Relaxed structures from a DFT study of an adatom of Au on free-standing monolayer SnO

They can include metastable forms and reference structures, such as a clean host or a free molecule. Learned potentials proposed many of the starting structures, and made any amorphous part.

A slab (AuO50Sn50, charge -1), relaxed in r2SCAN+rVV10:
101
Lattice="18.7767 0 0 0 18.7767 0 0 0 18" pbc="T T F"
Sn 16.768 2.014 7.025
Sn 5.732 1.736 7.08
Sn 9.496 1.766 7.067
Sn 1.84 1.903 7.062
Sn 13.108 1.93 7.064
Sn 2.005 5.508 7.061
Sn 5.759 5.527 7.066
Sn 9.337 5.683 7.074
Sn 16.865 5.652 7.06
Sn 12.984 5.783 7.062
Sn 2 9.277 7.069
Sn 17.013 9.265 7.061
Sn 5.593 9.448 7.087
Sn 13.105 9.414 7.07
Sn 9.242 9.539 7.084
Sn 13.269 13.012 7.062
Sn 17.024 13.055 7.079
Sn 1.834 13.197 7.102
Sn 9.354 13.172 7.084
Sn 5.472 13.302 7.121
Sn 9.514 16.77 7.069
Sn 13.269 16.793 7.06
Sn 5.588 16.916 7.102
Sn 16.863 16.957 7.067
Sn 1.733 17.035 7.157
O 16.665 0.131 8.03
O 18.668 2.113 8.011
O 9.434 3.714 8.131
O 0.067 5.566 8.124
O 14.88 5.773 8.138
O 5.7 7.475 8.139
O 15.069 9.31 8.131
O 1.939 11.199 8.144
O 11.331 13.066 8.14
O 16.933 14.959 8.146
O 7.592 16.816 8.14
O 13.199 18.737 8.126
O 3.839 1.822 8.158
O 5.81 3.606 8.222
O 12.984 3.906 8.16
O 3.936 5.489 8.232
O 2.043 7.348 8.236
O 9.248 7.651 8.181
O 0.158 9.218 8.223
O 11.138 9.514 8.176
O 17.042 11.085 8.242
O 5.503 11.399 8.216
O 15.171 12.968 8.244
O 7.397 13.266 8.197
O 13.297 14.851 8.211
O 1.733 15.136 8.243
O 11.437 16.742 8.245
O 3.639 17.019 8.234
O 9.556 18.615 8.223
O 7.68 1.722 8.259
O 11.312 1.836 8.329
O 14.861 2.048 8.315
O 1.979 3.704 8.312
O 16.75 3.908 8.328
O 7.566 5.595 8.348
O 11.113 5.774 8.313
O 16.955 7.441 8.324
O 13.004 7.637 8.318
O 3.814 9.334 8.342
O 7.381 9.53 8.325
O 13.2 11.189 8.332
O 9.27 11.392 8.333
O 0.053 13.051 8.326
O 3.611 13.261 8.348
O 9.468 14.951 8.336
O 15.061 16.828 8.322
O 5.731 18.693 8.325
O 1.766 0.162 8.377
O 5.525 15.148 8.36
O 18.602 17.023 8.381
Sn 15.023 0.061 9.366
Sn 3.88 3.626 9.399
Sn 7.623 3.641 9.409
Sn 18.74 3.744 9.361
Sn 11.216 3.797 9.403
Sn 14.872 3.909 9.406
Sn 0.116 7.375 9.394
Sn 3.876 7.394 9.406
Sn 14.99 7.535 9.397
Sn 7.464 7.556 9.419
Sn 11.118 7.654 9.418
Sn 15.141 11.136 9.406
Sn 0.108 11.15 9.402
Sn 3.699 11.307 9.432
Sn 11.245 11.299 9.415
Sn 7.374 11.413 9.437
Sn 11.403 14.897 9.402
Sn 15.144 14.912 9.399
Sn 7.488 15.06 9.427
Sn 7.631 18.647 9.405
Sn 11.396 18.671 9.398
Sn 3.7 0.019 9.503
Sn 18.739 15.092 9.51
Sn 3.577 15.191 9.505
Sn 0.022 18.768 9.632
Au 1.731 17.031 10.975

A slab (AuO50Sn50, charge -1), relaxed in r2SCAN+rVV10:
101
Lattice="18.7767 0 0 0 18.7767 0 0 0 18" pbc="T T F"
Sn 5.706 1.769 7.072
Sn 9.483 1.79 7.059
Sn 1.837 1.912 7.06
Sn 13.118 1.918 7.06
Sn 16.794 1.981 7.05
Sn 1.969 5.532 7.058
Sn 5.735 5.535 7.058
Sn 9.356 5.673 7.064
Sn 16.86 5.657 7.062
Sn 13.018 5.763 7.061
Sn 1.974 9.294 7.065
Sn 16.992 9.297 7.064
Sn 5.6 9.43 7.07
Sn 13.108 9.422 7.065
Sn 9.264 9.51 7.069
Sn 13.241 13.039 7.059
Sn 17.011 13.074 7.076
Sn 1.845 13.193 7.094
Sn 9.344 13.171 7.068
Sn 5.495 13.281 7.098
Sn 9.483 16.801 7.06
Sn 13.24 16.804 7.056
Sn 5.587 16.932 7.091
Sn 16.864 16.939 7.062
Sn 1.768 17.011 7.141
O 16.717 0.099 8.098
O 3.803 1.859 8.142
O 18.675 2.054 8.097
O 9.441 3.727 8.143
O 0.036 5.587 8.139
O 5.688 7.469 8.147
O 15.056 9.339 8.148
O 11.305 13.083 8.145
O 16.917 14.976 8.147
O 13.185 18.739 8.133
O 7.659 1.763 8.244
O 5.779 3.635 8.233
O 13.021 3.88 8.165
O 3.896 5.51 8.216
O 14.9 5.757 8.168
O 2.006 7.375 8.238
O 9.279 7.624 8.182
O 0.127 9.251 8.225
O 11.156 9.498 8.179
O 17.018 11.123 8.249
O 1.929 11.206 8.153
O 5.53 11.365 8.2
O 15.143 12.999 8.233
O 7.41 13.243 8.2
O 13.262 14.876 8.217
O 1.77 15.113 8.247
O 7.575 16.848 8.15
O 11.399 16.767 8.237
O 3.668 17.009 8.244
O 9.528 18.651 8.215
O 1.776 0.141 8.333
O 11.311 1.845 8.31
O 14.89 2.008 8.305
O 1.935 3.728 8.306
O 16.766 3.882 8.304
O 7.564 5.598 8.313
O 11.152 5.754 8.296
O 16.935 7.466 8.311
O 13.028 7.627 8.298
O 3.804 9.335 8.311
O 7.404 9.493 8.297
O 13.181 11.212 8.317
O 9.281 11.367 8.298
O 0.049 13.067 8.308
O 3.644 13.229 8.314
O 9.441 14.968 8.305
O 5.55 15.133 8.311
O 15.043 16.839 8.303
O 18.637 17.003 8.332
O 5.715 18.73 8.302
Sn 15.009 0.037 9.379
Sn 3.85 3.65 9.394
Sn 7.61 3.663 9.403
Sn 11.232 3.792 9.399
Sn 18.737 3.761 9.381
Sn 14.896 3.88 9.406
Sn 0.089 7.405 9.397
Sn 3.855 7.408 9.397
Sn 7.473 7.542 9.405
Sn 14.989 7.545 9.401
Sn 11.143 7.636 9.41
Sn 0.095 11.178 9.403
Sn 15.117 11.17 9.406
Sn 3.716 11.301 9.414
Sn 11.233 11.3 9.405
Sn 7.39 11.384 9.419
Sn 11.364 14.919 9.395
Sn 15.124 14.928 9.395
Sn 7.477 15.06 9.411
Sn 7.602 18.684 9.397
Sn 11.37 18.688 9.393
Sn 3.675 0.016 9.504
Sn 18.764 15.108 9.507
Sn 3.606 15.175 9.508
Sn 18.763 0.016 9.556
Au 1.753 17.031 10.95

A slab (AuO50Sn50, charge -2, net moment 1 μB), relaxed in r2SCAN+rVV10:
101
Lattice="18.7767 0 0 0 18.7767 0 0 0 18" pbc="T T F"
Sn 1.929 13.13 6.99
Sn 16.713 13.075 6.965
Sn 5.416 1.833 7.143
Sn 9.388 1.94 7.134
Sn 9.339 5.445 7.113
Sn 5.507 5.591 7.105
Sn 13.235 5.581 7.14
Sn 1.848 5.767 7.121
Sn 16.992 5.768 7.133
Sn 9.364 9.23 7.112
Sn 12.99 9.266 7.091
Sn 5.764 9.365 7.085
Sn 16.862 9.51 7.089
Sn 1.93 9.572 7.084
Sn 12.971 13.148 7.081
Sn 5.831 13.206 7.122
Sn 9.415 13.211 7.127
Sn 5.615 16.946 7.122
Sn 13.184 17.014 7.12
Sn 9.436 17.103 7.123
Sn 1.781 1.78 7.154
Sn 16.996 1.811 7.196
Sn 13.358 1.919 7.19
Sn 1.78 16.689 7.185
Sn 16.947 16.721 7.216
O 18.722 12.761 7.607
O 9.39 11.203 8.135
O 12.988 15.104 8.12
O 7.359 1.905 8.177
O 11.377 1.983 8.194
O 1.835 3.831 8.181
O 17.012 3.862 8.22
O 7.387 5.469 8.222
O 11.282 5.467 8.194
O 14.875 9.356 8.166
O 3.899 9.461 8.192
O 0.023 9.595 8.189
O 12.888 11.133 8.172
O 5.881 11.236 8.198
O 16.658 14.822 8.157
O 9.44 15.195 8.198
O 1.802 18.628 8.248
O 5.41 3.718 8.28
O 3.67 5.729 8.332
O 15.141 5.734 8.29
O 9.333 7.253 8.267
O 13.083 7.405 8.334
O 5.653 7.471 8.252
O 1.904 7.719 8.259
O 16.941 7.692 8.307
O 16.691 11.288 8.33
O 2.065 11.382 8.318
O 14.71 13.03 8.264
O 4.067 13.139 8.281
O 1.957 14.8 8.32
O 5.808 15.126 8.259
O 3.723 16.799 8.26
O 15.001 16.897 8.325
O 7.565 17.093 8.258
O 11.283 17.117 8.304
O 13.248 0.104 8.358
O 9.406 0.206 8.381
O 3.57 1.821 8.405
O 0.022 1.908 8.385
O 15.213 1.917 8.423
O 9.334 3.679 8.443
O 13.329 3.788 8.396
O 0.05 5.817 8.354
O 7.604 9.248 8.37
O 11.123 9.188 8.357
O 7.658 13.216 8.412
O 11.176 13.168 8.404
O 16.977 18.699 8.36
O 5.506 18.774 8.351
O 18.766 16.693 8.464
Sn 18.736 11.525 9.292
Sn 7.355 3.683 9.446
Sn 0.039 3.821 9.445
Sn 7.485 7.353 9.446
Sn 3.768 7.63 9.423
Sn 15.027 7.585 9.439
Sn 0.04 7.757 9.441
Sn 7.624 11.232 9.445
Sn 11.165 11.192 9.433
Sn 14.813 11.233 9.4
Sn 3.929 11.318 9.409
Sn 11.283 15.148 9.422
Sn 7.606 15.172 9.448
Sn 7.452 0.105 9.455
Sn 11.351 0.152 9.475
Sn 11.341 3.724 9.473
Sn 3.595 3.771 9.465
Sn 15.211 3.82 9.498
Sn 11.206 7.323 9.456
Sn 3.793 14.955 9.457
Sn 15.001 14.965 9.459
Sn 3.604 18.652 9.488
Sn 18.763 18.592 9.629
Sn 15.166 18.677 9.575
Sn 0.188 15.187 10.057
Au 16.874 16.691 11.035

A slab (AuO50Sn50, charge -2, net moment 1 μB), relaxed in r2SCAN+rVV10:
101
Lattice="18.7767 0 0 0 18.7767 0 0 0 18" pbc="T T F"
Sn 16.774 1.957 6.949
Sn 1.994 1.869 7.011
Sn 5.812 1.786 7.142
Sn 9.421 1.812 7.15
Sn 12.981 1.874 7.125
Sn 1.96 5.463 7.069
Sn 16.868 5.516 7.064
Sn 5.765 5.633 7.099
Sn 13.003 5.742 7.091
Sn 9.369 5.769 7.12
Sn 17.001 9.247 7.099
Sn 1.866 9.267 7.103
Sn 13.226 9.419 7.105
Sn 5.532 9.456 7.114
Sn 9.342 9.573 7.114
Sn 9.381 13.105 7.142
Sn 13.351 13.098 7.128
Sn 17.013 13.19 7.125
Sn 9.429 16.699 7.143
Sn 13.188 16.831 7.111
Sn 16.929 17.083 7.119
Sn 5.423 13.218 7.181
Sn 1.798 13.256 7.162
Sn 5.606 16.856 7.178
Sn 1.804 17.111 7.223
O 18.757 2.305 7.556
O 0.027 5.453 8.132
O 16.757 0.228 8.198
O 5.866 3.753 8.228
O 9.409 3.815 8.167
O 12.919 3.876 8.189
O 3.917 5.562 8.219
O 14.887 5.668 8.168
O 1.929 7.314 8.245
O 5.671 7.561 8.236
O 15.133 9.285 8.245
O 11.283 9.543 8.188
O 7.415 9.56 8.242
O 17.007 11.149 8.191
O 1.832 11.199 8.163
O 7.385 13.134 8.208
O 11.41 13.063 8.172
O 16.938 15.115 8.187
O 9.449 18.605 8.217
O 13.029 18.697 8.211
O 4.005 1.865 8.257
O 14.705 1.953 8.334
O 2.07 3.663 8.309
O 16.691 3.721 8.295
O 16.94 7.34 8.284
O 13.086 7.609 8.319
O 9.337 7.746 8.258
O 0.058 9.206 8.321
O 3.686 9.314 8.315
O 13.329 11.23 8.327
O 5.441 11.318 8.315
O 13.296 14.943 8.294
O 1.789 15.167 8.325
O 7.582 16.7 8.294
O 11.304 16.696 8.303
O 15.042 16.956 8.28
O 5.851 18.682 8.271
O 1.882 0.208 8.394
O 7.678 1.815 8.432
O 11.191 1.845 8.433
O 7.598 5.75 8.372
O 11.142 5.818 8.359
O 9.363 11.358 8.433
O 0.009 13.119 8.351
O 15.211 13.1 8.366
O 3.569 13.194 8.404
O 9.435 14.824 8.411
O 5.524 15.032 8.408
O 3.737 17.008 8.357
O 18.709 17.093 8.372
Sn 0.004 3.514 9.276
Sn 15.003 0.077 9.427
Sn 3.926 3.684 9.417
Sn 14.851 3.798 9.41
Sn 0.05 7.268 9.41
Sn 3.784 7.41 9.417
Sn 15.037 7.448 9.42
Sn 7.491 7.657 9.443
Sn 11.214 7.691 9.449
Sn 0.034 11.206 9.416
Sn 15.205 11.192 9.447
Sn 11.363 11.305 9.444
Sn 7.622 3.774 9.465
Sn 11.183 3.833 9.452
Sn 3.596 11.264 9.465
Sn 7.38 11.349 9.465
Sn 7.462 14.924 9.495
Sn 11.384 14.877 9.459
Sn 15.172 15.075 9.452
Sn 7.609 18.637 9.471
Sn 11.269 18.645 9.456
Sn 3.715 0.045 9.577
Sn 3.585 15.173 9.589
Sn 18.751 15.245 9.59
Sn 18.719 18.742 9.872
Au 1.798 17.082 11.051

A slab (AuO50Sn50, charge -2, net moment 1 μB), relaxed in HSE06:
101
Lattice="18.8887 0 0 0 18.8887 0 0 0 18" pbc="T T F"
Sn 1.957 13.141 6.901
Sn 16.866 13.127 6.881
Sn 9.45 1.92 7.05
Sn 9.44 5.428 7.026
Sn 5.581 5.612 7.02
Sn 1.847 5.812 7.031
Sn 17.038 5.803 7.049
Sn 9.442 9.282 7.019
Sn 13.035 9.338 6.99
Sn 5.844 9.36 6.993
Sn 1.945 9.577 7.001
Sn 16.94 9.558 7.002
Sn 5.845 13.243 7.03
Sn 13.044 13.241 6.981
Sn 9.442 13.312 7.026
Sn 5.593 17.068 7.034
Sn 13.292 17.105 7.03
Sn 9.449 17.196 7.023
Sn 1.778 1.811 7.084
Sn 17.099 1.813 7.129
Sn 5.441 1.865 7.059
Sn 13.456 1.872 7.119
Sn 13.307 5.588 7.055
Sn 1.788 16.774 7.14
Sn 17.114 16.792 7.158
O 18.866 12.801 7.546
O 9.442 11.298 8.016
O 16.756 14.883 8.042
O 13.089 15.211 8.043
O 7.403 1.916 8.074
O 11.466 1.931 8.104
O 1.831 3.9 8.107
O 17.069 3.893 8.132
O 11.381 5.448 8.129
O 7.486 5.459 8.116
O 9.438 7.257 8.135
O 3.953 9.443 8.055
O 14.922 9.427 8.052
O 0.004 9.621 8.09
O 5.951 11.228 8.079
O 12.93 11.221 8.051
O 2.086 14.857 8.12
O 5.785 15.216 8.122
O 9.45 15.3 8.111
O 7.554 17.198 8.148
O 5.452 3.751 8.202
O 3.71 5.778 8.196
O 15.187 5.771 8.223
O 0.003 5.865 8.226
O 5.752 7.476 8.182
O 13.128 7.456 8.2
O 1.901 7.745 8.201
O 16.991 7.744 8.217
O 16.785 11.34 8.242
O 2.103 11.373 8.235
O 4.141 13.131 8.244
O 14.782 13.098 8.157
O 3.721 16.951 8.205
O 15.153 16.988 8.208
O 11.335 17.208 8.155
O 1.788 18.783 8.184
O 5.516 0.033 8.256
O 13.35 0.049 8.301
O 9.439 0.18 8.283
O 3.575 1.871 8.308
O 0.011 1.968 8.304
O 13.43 3.755 8.278
O 7.712 9.267 8.286
O 11.173 9.259 8.285
O 7.666 13.298 8.296
O 11.229 13.289 8.272
O 17.125 18.801 8.284
O 15.318 1.876 8.365
O 9.427 3.651 8.358
O 0.021 16.777 8.477
Sn 18.862 11.534 9.194
Sn 7.47 0.102 9.343
Sn 7.426 3.685 9.343
Sn 0.014 3.881 9.341
Sn 7.594 7.362 9.339
Sn 11.28 7.359 9.346
Sn 3.815 7.646 9.313
Sn 15.071 7.645 9.327
Sn 0.006 7.786 9.336
Sn 3.981 11.301 9.305
Sn 7.679 11.283 9.323
Sn 11.216 11.289 9.31
Sn 14.885 11.302 9.28
Sn 3.812 15.012 9.338
Sn 15.098 15.028 9.326
Sn 7.59 15.263 9.321
Sn 11.332 15.253 9.297
Sn 11.409 0.101 9.365
Sn 11.431 3.69 9.373
Sn 3.616 3.82 9.358
Sn 15.285 3.82 9.405
Sn 3.614 18.798 9.399
Sn 0.011 18.736 9.546
Sn 15.288 18.757 9.466
Sn 0.121 15.377 10.169
Au 16.939 16.832 11.119

A slab (AuO50Sn50, charge -2, net moment 1 μB), relaxed in HSE06:
101
Lattice="18.8887 0 0 0 18.8887 0 0 0 18" pbc="T T F"
Sn 2.018 1.981 6.882
Sn 16.925 1.971 6.896
Sn 9.448 1.814 7.026
Sn 5.849 1.872 6.987
Sn 13.037 1.881 7.027
Sn 1.945 5.545 6.999
Sn 16.947 5.537 6.997
Sn 5.844 5.772 6.987
Sn 9.441 5.843 7.018
Sn 13.049 5.768 6.992
Sn 1.848 9.318 7.045
Sn 17.052 9.306 7.029
Sn 5.566 9.528 7.05
Sn 13.312 9.501 7.017
Sn 9.438 9.684 7.021
Sn 9.434 13.187 7.045
Sn 9.442 16.806 7.022
Sn 5.604 16.905 7.036
Sn 13.282 16.932 7.026
Sn 13.445 13.239 7.054
Sn 1.788 13.318 7.125
Sn 5.429 13.254 7.116
Sn 17.108 13.306 7.079
Sn 17.09 17.231 7.134
Sn 1.771 17.218 7.161
O 0.015 2.309 7.537
O 9.446 3.831 8.016
O 2.125 0.234 8.057
O 16.792 0.258 8.12
O 5.958 3.891 8.053
O 12.94 3.903 8.077
O 18.884 5.484 8.091
O 3.958 5.676 8.052
O 14.944 5.681 8.053
O 9.439 7.864 8.141
O 7.488 9.666 8.12
O 11.399 9.653 8.103
O 1.82 11.238 8.12
O 17.065 11.22 8.104
O 7.417 13.182 8.1
O 11.482 13.184 8.067
O 9.446 18.71 8.102
O 5.811 18.793 8.054
O 13.09 18.791 8.106
O 4.109 2.01 8.158
O 14.733 1.985 8.248
O 16.779 3.736 8.227
O 2.099 3.761 8.243
O 1.894 7.365 8.202
O 17.001 7.373 8.195
O 13.143 7.646 8.19
O 5.743 7.657 8.192
O 0.006 9.257 8.231
O 3.689 9.347 8.228
O 15.191 9.338 8.19
O 13.438 11.355 8.203
O 13.365 15.073 8.245
O 17.089 15.225 8.177
O 7.567 16.798 8.161
O 11.33 16.801 8.155
O 3.738 17.023 8.208
O 15.152 17.053 8.194
O 7.667 1.832 8.277
O 11.223 1.832 8.299
O 7.706 5.861 8.28
O 11.175 5.862 8.279
O 5.445 11.366 8.268
O 15.311 13.241 8.303
O 18.876 13.161 8.3
O 9.451 14.925 8.277
O 5.545 15.075 8.304
O 1.76 15.218 8.287
O 9.451 11.455 8.355
O 3.568 13.256 8.362
O 18.855 17.231 8.471
Sn 0.021 3.571 9.191
Sn 3.79 0.087 9.333
Sn 15.061 0.101 9.332
Sn 4 3.806 9.281
Sn 7.672 3.833 9.311
Sn 11.21 3.846 9.321
Sn 14.905 3.818 9.302
Sn 0 7.327 9.333
Sn 3.808 7.465 9.322
Sn 15.086 7.473 9.312
Sn 7.592 7.759 9.342
Sn 11.291 7.761 9.337
Sn 18.879 11.246 9.337
Sn 11.458 11.42 9.338
Sn 11.416 15.003 9.338
Sn 11.297 18.746 9.318
Sn 7.57 18.754 9.3
Sn 3.597 11.306 9.4
Sn 15.277 11.294 9.355
Sn 7.445 11.423 9.367
Sn 7.485 15.011 9.365
Sn 15.264 15.206 9.391
Sn 3.599 15.257 9.468
Sn 18.868 15.274 9.543
Sn 18.745 18.629 10.16
Au 1.938 17.188 11.118

A slab (AuO50Sn50, charge +2, net moment 1 μB), relaxed in HSE06:
101
Lattice="18.8887 0 0 0 18.8887 0 0 0 18" pbc="T T F"
Sn 16.829 2.208 6.964
Sn 17.176 16.687 6.963
Sn 13.165 1.861 7.225
Sn 1.922 2.135 7.226
Sn 13.195 16.758 7.226
Sn 1.951 17.035 7.224
Sn 1.894 5.677 7.34
Sn 16.806 5.924 7.34
Sn 5.738 9.332 7.343
Sn 9.377 9.563 7.343
Sn 17.201 12.97 7.34
Sn 13.224 13.216 7.34
Sn 9.56 1.729 7.418
Sn 5.775 1.915 7.411
Sn 5.853 5.514 7.362
Sn 9.585 5.603 7.363
Sn 13.12 5.848 7.353
Sn 2.003 9.242 7.39
Sn 17.004 9.446 7.446
Sn 13.114 9.652 7.389
Sn 1.996 13.047 7.353
Sn 5.531 13.293 7.363
Sn 9.264 13.381 7.362
Sn 9.343 16.978 7.412
Sn 5.557 17.166 7.418
O 17.002 0.004 7.734
O 18.588 2.066 8.232
O 15.416 16.83 8.231
O 15.109 1.79 8.32
O 13.223 3.736 8.298
O 16.732 3.956 8.309
O 17.272 14.939 8.308
O 1.893 15.16 8.298
O 0.007 17.106 8.319
O 1.7 0.312 8.418
O 3.742 2.031 8.387
O 3.867 5.527 8.395
O 18.728 5.741 8.407
O 9.495 7.588 8.395
O 5.62 11.308 8.395
O 15.278 13.152 8.408
O 11.252 13.366 8.394
O 11.376 16.862 8.389
O 13.415 18.583 8.416
O 9.681 3.605 8.516
O 5.851 7.355 8.501
O 13.064 7.78 8.498
O 0.094 9.294 8.527
O 15.025 9.599 8.526
O 2.052 11.115 8.498
O 9.265 11.54 8.501
O 5.435 15.29 8.518
O 11.531 1.647 8.573
O 7.696 1.807 8.556
O 1.743 3.835 8.559
O 7.794 5.512 8.559
O 14.883 5.84 8.625
O 3.93 9.218 8.568
O 7.557 9.448 8.595
O 11.186 9.677 8.566
O 0.233 13.056 8.626
O 7.322 13.383 8.558
O 13.374 15.058 8.558
O 7.423 17.086 8.555
O 3.586 17.249 8.571
O 5.599 0.138 8.691
O 5.817 3.705 8.687
O 11.388 5.687 8.67
O 1.964 7.387 8.656
O 16.86 7.654 8.697
O 17.147 11.239 8.696
O 13.154 11.505 8.656
O 3.728 13.21 8.67
O 9.301 15.187 8.687
O 9.52 18.756 8.69
Sn 18.672 0.146 9.01
Sn 15.332 18.749 9.01
Sn 18.683 3.884 9.546
Sn 15.323 15.011 9.545
Sn 14.995 3.87 9.577
Sn 0.121 15.027 9.576
Sn 3.664 0.201 9.698
Sn 11.465 3.715 9.69
Sn 3.817 3.797 9.688
Sn 3.932 7.371 9.701
Sn 7.678 7.494 9.679
Sn 18.886 7.499 9.743
Sn 11.25 7.7 9.705
Sn 3.866 11.196 9.705
Sn 7.438 11.402 9.679
Sn 15.121 11.393 9.743
Sn 11.185 11.523 9.7
Sn 11.301 15.096 9.688
Sn 3.65 15.18 9.69
Sn 11.453 18.693 9.698
Sn 7.559 0.002 9.804
Sn 7.755 3.694 9.756
Sn 14.936 7.735 9.765
Sn 0.181 11.159 9.765
Sn 7.362 15.201 9.756
Au 17.002 -0.001 11.037

A slab (AuO50Sn50, charge +2, net moment 1 μB), relaxed in HSE06:
101
Lattice="18.8887 0 0 0 18.8887 0 0 0 18" pbc="T T F"
Sn 17 17.001 7.041
Sn 16.794 2.157 7.715
Sn 17.204 12.957 7.719
Sn 12.954 16.797 7.721
Sn 2.156 17.206 7.717
Sn 13.135 1.921 7.94
Sn 1.919 1.979 7.939
Sn 13.19 13.138 7.939
Sn 1.976 13.194 7.939
Sn 5.723 5.545 8.049
Sn 9.565 5.724 8.046
Sn 5.544 9.386 8.047
Sn 9.385 9.567 8.045
Sn 9.574 1.822 8.106
Sn 5.854 1.873 8.129
Sn 1.819 5.539 8.105
Sn 13.24 5.857 8.124
Sn 1.871 9.257 8.128
Sn 13.289 9.576 8.1
Sn 9.253 13.242 8.125
Sn 5.537 13.292 8.102
Sn 16.879 5.777 8.197
Sn 17.121 9.341 8.198
Sn 9.336 16.882 8.2
Sn 5.774 17.124 8.2
O 17.126 15.131 8.28
O 15.129 16.875 8.279
O 18.87 17.127 8.279
O 16.874 18.871 8.278
O 18.602 1.883 8.939
O 15.394 13.231 8.94
O 1.881 15.397 8.94
O 13.229 18.602 8.946
O 1.734 0.086 9.073
O 15.026 1.734 9.074
O 3.792 1.884 9.072
O 13.231 3.796 9.068
O 1.883 11.319 9.071
O 11.315 13.232 9.069
O 0.084 13.377 9.074
O 13.374 15.029 9.076
O 9.648 3.787 9.174
O 16.762 3.812 9.19
O 3.785 5.465 9.173
O 7.681 5.646 9.179
O 5.646 7.43 9.18
O 9.464 7.681 9.175
O 7.43 9.465 9.177
O 11.322 9.649 9.168
O 5.463 11.325 9.169
O 17.236 11.301 9.195
O 11.297 16.765 9.196
O 3.81 17.238 9.193
O 11.474 1.781 9.303
O 7.778 1.892 9.311
O 1.777 3.641 9.301
O 5.801 3.699 9.331
O 18.78 5.555 9.297
O 11.414 5.804 9.325
O 1.888 7.332 9.312
O 13.22 7.782 9.306
O 3.697 9.308 9.329
O 15.215 9.561 9.292
O 9.306 11.415 9.325
O 13.329 11.474 9.298
O 7.329 13.222 9.31
O 3.64 13.334 9.3
O 5.553 15.22 9.296
O 9.558 18.787 9.298
O 5.784 0.129 9.46
O 14.985 5.788 9.457
O 16.999 7.56 9.49
O 0.127 9.329 9.458
O 9.323 14.985 9.458
O 7.556 17.004 9.493
Sn 15.389 15.209 9.616
Sn 18.792 15.391 9.615
Sn 15.208 18.611 9.614
Sn 18.61 18.794 9.613
Sn 7.556 7.556 10.336
Sn 3.768 0.132 10.394
Sn 3.81 3.687 10.391
Sn 18.725 3.65 10.354
Sn 7.735 3.807 10.417
Sn 11.427 3.814 10.389
Sn 14.981 3.773 10.392
Sn 3.805 7.376 10.417
Sn 11.304 7.737 10.411
Sn 0.131 11.344 10.394
Sn 3.686 11.3 10.389
Sn 7.374 11.305 10.413
Sn 11.297 11.427 10.387
Sn 15.269 11.463 10.353
Sn 11.339 14.981 10.395
Sn 3.649 15.274 10.354
Sn 11.462 18.729 10.358
Sn 7.696 0.056 10.572
Sn 0.051 7.418 10.571
Sn 15.056 7.7 10.567
Sn 7.414 15.059 10.57
Au 17 17.003 10.959

A slab (AuO50Sn50, charge +1), relaxed in HSE06:
101
Lattice="18.8887 0 0 0 18.8887 0 0 0 18" pbc="T T F"
Sn 16.994 17.003 7.031
Sn 17.19 2.059 7.458
Sn 16.807 13.049 7.453
Sn 2.058 16.813 7.454
Sn 13.051 17.189 7.454
Sn 1.954 1.875 7.607
Sn 13.233 1.965 7.599
Sn 1.888 13.162 7.596
Sn 13.157 13.221 7.606
Sn 5.541 1.824 7.708
Sn 9.288 1.892 7.719
Sn 13.286 5.546 7.706
Sn 9.377 5.561 7.666
Sn 5.554 5.726 7.668
Sn 1.891 5.822 7.725
Sn 13.227 9.279 7.726
Sn 9.55 9.379 7.669
Sn 1.836 9.576 7.705
Sn 5.729 9.555 7.666
Sn 5.834 13.231 7.721
Sn 9.577 13.278 7.709
Sn 17.122 5.736 7.776
Sn 16.897 9.377 7.775
Sn 5.743 16.891 7.773
Sn 9.387 17.112 7.773
O 16.858 15.124 8.223
O 18.868 16.863 8.225
O 15.121 17.136 8.232
O 17.13 18.874 8.232
O 15.34 1.903 8.629
O 18.66 13.216 8.618
O 13.214 15.336 8.627
O 1.893 18.653 8.636
O 11.306 1.922 8.7
O 1.914 3.801 8.706
O 13.203 11.294 8.708
O 3.815 13.21 8.697
O 13.318 0.116 8.781
O 0.108 1.787 8.794
O 5.481 3.788 8.775
O 17.219 3.803 8.834
O 11.314 5.488 8.769
O 7.423 5.654 8.809
O 9.449 7.43 8.811
O 5.65 7.681 8.803
O 7.675 9.456 8.809
O 3.797 9.635 8.778
O 9.628 11.311 8.779
O 16.791 11.308 8.834
O 15.001 13.316 8.795
O 1.791 15.005 8.786
O 3.806 16.788 8.825
O 11.315 17.213 8.839
O 3.671 1.789 8.93
O 7.351 1.89 8.897
O 9.301 3.722 8.932
O 13.315 3.68 8.927
O 15.219 5.569 8.878
O 3.718 5.803 8.94
O 13.224 7.345 8.909
O 1.897 7.766 8.893
O 11.393 9.297 8.931
O 18.801 9.554 8.881
O 5.811 11.4 8.928
O 1.806 11.451 8.924
O 7.77 13.223 8.901
O 11.444 13.304 8.933
O 9.557 15.208 8.878
O 5.571 18.787 8.887
O 9.345 0.119 9.001
O 0.124 5.773 9.013
O 17.014 7.558 9.022
O 15.004 9.331 9.005
O 5.784 15.003 9.008
O 7.569 17.002 9.017
Sn 18.664 15.155 9.534
Sn 15.157 15.334 9.538
Sn 18.836 18.661 9.545
Sn 15.33 18.846 9.545
Sn 11.352 0.139 10.005
Sn 11.3 3.71 9.998
Sn 15.258 3.682 9.983
Sn 0.135 3.762 10.012
Sn 3.703 3.805 10.004
Sn 7.383 3.796 10.018
Sn 11.312 7.381 10.019
Sn 7.549 7.555 9.966
Sn 3.798 7.729 10.018
Sn 7.727 11.314 10.019
Sn 11.41 11.292 10.004
Sn 14.984 11.34 10.011
Sn 3.815 11.417 9.998
Sn 18.751 11.44 9.98
Sn 3.77 14.984 10.004
Sn 11.439 15.252 9.985
Sn 3.68 18.739 9.986
Sn 7.446 0.037 10.123
Sn 15.084 7.435 10.126
Sn 0.047 7.678 10.124
Sn 7.684 15.078 10.123
Au 16.999 16.978 10.969
